Relaxed structures: Zn0.1875Cd0.8125Se/Hg0.4375Cd0.125Mg0.4375S0.75Se0.25 on InP(001)

Each layer is strained to the substrate's lattice, and an alloy is one quasirandom cell.

Bulk Hg0.4375Cd0.125Mg0.4375S0.75Se0.25, strained in its (001) plane (2 Cd, 7 Hg, 7 Mg, 12 S and 4 Se atoms), relaxed in r2SCAN+rVV10:
32
Lattice="8.3226 0 0 0 8.3226 0 0 0 11.5888" pbc="T T T"
Hg 0.031 4.188 0.617
Cd 4.132 4.201 0.594
Mg 4.16 8.319 0.747
Hg 8.29 8.289 0.77
S 2.141 0.01 2.111
S 2.105 4.143 2.134
Se 6.223 4.194 2.206
S 6.15 8.241 2.169
Hg 2.091 2.069 3.641
Hg 2.175 6.239 3.591
Mg 6.184 6.302 3.647
Hg 6.23 1.989 3.692
S 0.015 2.014 5.145
S 4.245 6.257 5.122
Se 8.295 6.36 5.051
S 4.142 2.018 5.206
Mg 4.163 4.159 6.381
Mg 4.163 8.271 6.546
Mg 0.002 0.059 6.612
Hg 8.291 4.167 6.554
S 2.098 8.231 7.889
S 6.229 8.266 7.912
Se 2.184 4.238 8
Se 6.108 4.219 8.038
Hg 2.145 1.986 9.39
Cd 6.224 1.99 9.424
Mg 2.091 6.355 9.455
Mg 6.198 6.356 9.456
S 8.311 6.286 10.721
S 0.013 2.032 10.831
S 4.142 6.369 10.828
S 4.189 1.991 10.941

A superlattice of the two layers (23 Cd, 12 Hg, 9 Mg, 18 S, 30 Se and 4 Zn atoms), relaxed in r2SCAN:
96
Lattice="8.3226 0 0 0 8.3226 0 0 0 36.0582" pbc="T T T"
Cd 8.321 4.123 0.746
Zn 0.018 0.044 0.795
Cd 4.173 4.175 0.784
Cd 4.161 8.319 0.819
Se 1.962 0.007 2.273
Se 6.379 0.016 2.264
Se 2.067 4.164 2.35
Se 6.267 4.157 2.368
Cd 2.007 2.062 3.918
Cd 6.327 2.055 3.929
Cd 1.995 6.269 3.913
Cd 6.336 6.278 3.908
Se 4.163 2.076 5.405
Se 4.166 6.253 5.387
Se 0.009 2.083 5.646
Se 0.003 6.245 5.644
Zn 0.005 0.002 6.982
Zn 0.004 4.164 6.989
Cd 4.164 4.17 6.987
Cd 4.163 8.32 6.989
Se 6.361 -0.001 8.428
Se 6.365 4.163 8.449
Se 1.968 8.322 8.431
Se 1.964 4.164 8.451
Cd 2.004 2.069 10.045
Cd 6.319 2.069 10.043
Cd 2.004 6.255 10.048
Cd 6.319 6.254 10.046
Se 4.162 2.087 11.538
Se 4.162 6.232 11.542
Se 8.321 1.977 11.752
Se 8.321 6.343 11.753
Cd 4.163 0 13.134
Cd -0.001 4.16 13.221
Cd 4.157 4.158 13.151
Zn 8.316 8.321 13.196
Se 1.986 8.321 14.623
Se 6.332 8.319 14.637
Se 2.104 4.153 14.786
Se 6.213 4.159 14.78
Cd 2.081 2.02 16.312
Cd 6.235 2.034 16.311
Cd 2.092 6.292 16.3
Cd 6.223 6.283 16.313
Se 4.158 1.986 17.917
Se 8.319 2.033 17.906
Se 0.002 6.266 17.889
Se 4.151 6.337 17.934
Cd 4.122 4.152 19.402
Mg 4.159 0.015 19.515
Hg 0.028 4.157 19.477
Hg 8.288 8.302 19.602
S 2.162 0.021 20.907
S 2.115 4.126 20.968
Se 6.2 4.181 21.028
S 6.124 8.259 20.962
Hg 2.182 6.245 22.386
Mg 6.164 6.313 22.419
Hg 6.221 1.985 22.516
Hg 2.097 2.056 22.468
Se 8.28 6.375 23.816
S 4.249 6.265 23.918
S 0.012 1.997 23.954
S 4.141 2.022 24.03
Mg 4.163 4.169 25.171
Hg 8.287 4.182 25.311
Mg 4.17 8.273 25.336
Mg 0.006 0.042 25.411
S 2.105 8.216 26.665
S 6.231 8.255 26.689
Se 2.178 4.243 26.763
Se 6.111 4.22 26.803
Hg 2.147 1.986 28.139
Cd 6.218 1.989 28.178
Mg 2.105 6.342 28.223
Mg 6.205 6.344 28.213
S 8.317 6.29 29.451
S 0.011 2.036 29.571
S 4.154 6.356 29.576
S 4.186 1.994 29.697
Hg 0.025 4.197 30.923
Cd 4.133 4.199 30.948
Mg 4.157 8.308 31.057
Hg 8.288 8.288 31.082
S 2.138 0 32.415
S 2.083 4.154 32.454
Se 6.243 4.22 32.537
S 6.147 8.245 32.475
Hg 2.058 2.063 33.931
Hg 2.147 6.246 33.912
Hg 6.261 1.996 33.985
Mg 6.2 6.33 33.962
S 4.142 2.075 35.426
S 4.239 6.256 35.391
Se 8.288 6.376 35.425
S 0.017 1.944 35.48
